Relaxed crystal structures

Zn4As2Se (P4/mmm), relaxed in r2SCAN+rVV10:
{"group": "P4/mmm", "cell": {"a": 4.124, "c": 10.019}, "sites": [["Zn", "4i", 0, 0.5, 0.1836], ["As", "2g", 0, 0, 0.3116], ["Se", "1c", 0.5, 0.5, 0]]}

Zn4As2Se (P42/nmc), relaxed in r2SCAN+rVV10:
{"group": "P4_2/nmc", "origin": 1, "cell": {"a": 4.094, "c": 17.184}, "sites": [["Se", "2a", 0, 0, 0], ["As", "4c", 0, 0, 0.3384], ["Zn", "4d", 0, 0.5, 0.0793], ["Zn", "4d", 0, 0.5, 0.263]]}

Zn4As2Se (R3m), relaxed in r2SCAN+rVV10:
{"group": "R3m", "cell": {"a": 4.048, "c": 30.688}, "sites": [["As", "3a", 0, 0, 0], ["Zn", "3a", 0, 0, 0.7022], ["As", "3a", 0, 0, 0.7813], ["Zn", "3a", 0, 0, 0.098], ["Zn", "3a", 0, 0, 0.8612], ["Se", "3a", 0, 0, 0.2211], ["Zn", "3a", 0, 0, 0.2998]]}

Zn4As2Se (P3m1), relaxed in r2SCAN+rVV10:
{"group": "P3m1", "cell": {"a": 4.054, "c": 10.324}, "sites": [["As", "1a", 0, 0, 0], ["Zn", "1c", "2/3", "1/3", 0.1041], ["As", "1c", "2/3", "1/3", 0.3428], ["Zn", "1b", "1/3", "2/3", 0.3398], ["Zn", "1c", "2/3", "1/3", 0.586], ["Se", "1b", "1/3", "2/3", 0.6652], ["Zn", "1b", "1/3", "2/3", 0.9017]]}

Zn4As2Se (C2), relaxed in r2SCAN+rVV10:
{"group": "C2", "cell": {"a": 11.496, "b": 11.498, "c": 9.146, "beta": 108.33}, "sites": [["As", "4c", 0.2595, 0, 0.0005], ["As", "2a", 0, 0.2583, 0], ["As", "2a", 0, 0.7411, 0], ["As", "4c", 0.0837, -0.0003, 0.3326], ["As", "4c", 0.3336, 0.7508, 0.3355], ["Se", "4c", 0.3354, 0.2496, 0.3363], ["Se", "4c", 0.5861, 0.0009, 0.3439], ["Zn", "4c", 0.1634, 0.8755, 0.1558], ["Zn", "4c", 0.9141, 0.1239, 0.1565], ["Zn", "4c", 0.1718, 0.1293, 0.1679], ["Zn", "4c", 0.9125, 0.871, 0.1672], ["Zn", "4c", 0.425, 0.8794, 0.1794], ["Zn", "4c", 0.1657, 0.6208, 0.1789], ["Zn", "4c", 0.2485, 0.8741, 0.5065], ["Zn", "2b", 0, 0.1229, 0.5], ["Zn", "2b", 0, 0.628, 0.5]]}

Zn4As2Se (P-4m2), relaxed in r2SCAN+rVV10:
{"group": "P-4m2", "cell": {"a": 4.095, "c": 85.916}, "sites": [["Zn", "1a", 0, 0, 0], ["Zn", "1d", 0, 0, 0.5], ["Se", "2g", 0, 0.5, 0.0159], ["Se", "2g", 0, 0.5, 0.9524], ["Se", "2g", 0, 0.5, 0.0793], ["Se", "2g", 0, 0.5, 0.889], ["Se", "2g", 0, 0.5, 0.1428], ["As", "2g", 0, 0.5, 0.8249], ["As", "2g", 0, 0.5, 0.2105], ["As", "2g", 0, 0.5, 0.7567], ["As", "2g", 0, 0.5, 0.2788], ["As", "2g", 0, 0.5, 0.6884], ["As", "2g", 0, 0.5, 0.347], ["As", "2g", 0, 0.5, 0.6202], ["As", "2g", 0, 0.5, 0.4153], ["As", "2g", 0, 0.5, 0.5519], ["As", "2g", 0, 0.5, 0.4836], ["Zn", "2e", 0, 0, 0.0634], ["Zn", "2e", 0, 0, 0.1269], ["Zn", "2e", 0, 0, 0.1901], ["Zn", "2e", 0, 0, 0.2269], ["Zn", "2e", 0, 0, 0.2637], ["Zn", "2e", 0, 0, 0.3266], ["Zn", "2e", 0, 0, 0.3634], ["Zn", "2e", 0, 0, 0.4003], ["Zn", "2e", 0, 0, 0.4632], ["Zn", "2f", 0.5, 0.5, 0.0317], ["Zn", "2f", 0.5, 0.5, 0.0952], ["Zn", "2f", 0.5, 0.5, 0.1586], ["Zn", "2f", 0.5, 0.5, 0.1954], ["Zn", "2f", 0.5, 0.5, 0.2583], ["Zn", "2f", 0.5, 0.5, 0.2952], ["Zn", "2f", 0.5, 0.5, 0.332], ["Zn", "2f", 0.5, 0.5, 0.3949], ["Zn", "2f", 0.5, 0.5, 0.4317], ["Zn", "2f", 0.5, 0.5, 0.4685]]}

Zn4As2Se (P-4), relaxed in r2SCAN+rVV10:
{"group": "P-4", "cell": {"a": 8.213, "c": 17.269}, "sites": [["As", "4h", 0.2514, 0.2485, -0.0006], ["As", "2e", 0, 0, 0.171], ["As", "2f", 0.5, 0.5, 0.1701], ["As", "2g", 0, 0.5, 0.1674], ["As", "2g", 0, 0.5, 0.829], ["As", "4h", 0.2495, 0.2492, 0.34], ["Se", "4h", 0.2502, 0.7477, 0.3405], ["Se", "1b", 0, 0, 0.5], ["Se", "1d", 0.5, 0.5, 0.5], ["Se", "2g", 0, 0.5, 0.5003], ["Zn", "4h", 0.2524, 0.4977, 0.0966], ["Zn", "4h", 0.0016, 0.2218, 0.0774], ["Zn", "4h", 0.5011, 0.2233, 0.0775], ["Zn", "4h", 0.2501, 0.0195, 0.2402], ["Zn", "4h", 0.004, 0.2838, 0.2648], ["Zn", "4h", 0.4953, 0.2794, 0.2644], ["Zn", "4h", 0.2487, 0.0071, 0.421], ["Zn", "4h", 0.2491, 0.4924, 0.4217]]}

Zn4As2Se (P2/m), relaxed in r2SCAN+rVV10:
{"group": "P2/m", "cell": {"a": 7.016, "b": 4.056, "c": 10.582, "beta": 102.89}, "sites": [["As", "1a", 0, 0, 0], ["As", "1e", 0.5, 0.5, 0], ["Zn", "2m", 0.7019, 0, 0.1053], ["Zn", "2n", 0.1981, 0.5, 0.0974], ["As", "2m", 0.8146, 0, 0.3425], ["Se", "2n", 0.3002, 0.5, 0.334], ["Zn", "2m", 0.1657, 0, 0.4122], ["Zn", "2n", 0.6464, 0.5, 0.3492]]}

Zn4As2Se (C2), relaxed in r2SCAN+rVV10:
{"group": "C2", "cell": {"a": 11.629, "b": 11.618, "c": 17.216, "beta": 90.4}, "sites": [["As", "2a", 0, 0.25, 0], ["As", "2a", 0, 0.752, 0], ["As", "4c", 0.2501, -0.0011, 0.0017], ["As", "4c", 0.0149, 0.0093, 0.1716], ["As", "4c", -0.0112, 0.4864, 0.1693], ["As", "4c", 0.74, 0.2287, 0.167], ["As", "4c", 0.2529, 0.252, 0.1715], ["As", "4c", -0.0036, 0.2425, 0.3452], ["As", "4c", 0.2462, -0.0107, 0.3411], ["Se", "4c", -0.0038, 0.7418, 0.3357], ["Se", "4c", 0.7471, -0.0093, 0.3391], ["Se", "2b", 0, -0.0123, 0.5], ["Se", "2b", 0, 0.4991, 0.5], ["Se", "4c", 0.2473, 0.2427, 0.4999], ["Zn", "4c", 0.8655, 0.3588, 0.0977], ["Zn", "4c", 0.613, 0.1071, 0.0936], ["Zn", "4c", 0.8958, 0.1015, 0.0737], ["Zn", "4c", 0.1165, 0.8815, 0.0818], ["Zn", "4c", 0.1381, 0.3614, 0.0779], ["Zn", "4c", 0.3621, 0.139, 0.0776], ["Zn", "4c", 0.1329, 0.1319, 0.2535], ["Zn", "4c", 0.8815, 0.8828, 0.2288], ["Zn", "4c", 0.8614, 0.1402, 0.2666], ["Zn", "4c", 0.1451, 0.8543, 0.2613], ["Zn", "4c", 0.1001, 0.3766, 0.2648], ["Zn", "4c", 0.379, 0.0973, 0.2633], ["Zn", "4c", 0.1225, 0.1132, 0.4192], ["Zn", "4c", 0.8739, 0.8643, 0.423], ["Zn", "4c", 0.8753, 0.3729, 0.4202], ["Zn", "4c", 0.625, 0.1229, 0.4228]]}

Zn3As2 (P42/nmc), relaxed in r2SCAN+rVV10:
{"group": "P4_2/nmc", "origin": 1, "cell": {"a": 4.126, "c": 11.647}, "sites": [["Zn", "2a", 0, 0, 0], ["As", "4d", 0, 0.5, 0.12], ["Zn", "4c", 0, 0, 0.2703]]}

Zn4As2Se (P-4m2), relaxed in r2SCAN+rVV10:
{"group": "P-4m2", "cell": {"a": 4.095, "c": 51.558}, "sites": [["Zn", "2g", 0, 0.5, 0.0264], ["Zn", "2g", 0, 0.5, 0.0878], ["Zn", "2g", 0, 0.5, 0.1927], ["Zn", "2g", 0, 0.5, 0.254], ["Zn", "2g", 0, 0.5, 0.3153], ["Zn", "2g", 0, 0.5, 0.4207], ["Zn", "2g", 0, 0.5, 0.5264], ["Zn", "2g", 0, 0.5, 0.6322], ["Zn", "2g", 0, 0.5, 0.6935], ["Zn", "2g", 0, 0.5, 0.7984], ["Zn", "2g", 0, 0.5, 0.8598], ["Zn", "2g", 0, 0.5, 0.921], ["As", "2e", 0, 0, 0.1129], ["As", "2e", 0, 0, 0.2267], ["As", "2e", 0, 0, 0.3404], ["As", "2f", 0.5, 0.5, 0.0539], ["As", "2f", 0.5, 0.5, 0.1676], ["As", "2f", 0.5, 0.5, 0.2813], ["Se", "1a", 0, 0, 0], ["Se", "1c", 0.5, 0.5, 0.5], ["Se", "2e", 0, 0, 0.4471], ["Se", "2f", 0.5, 0.5, 0.3942]]}
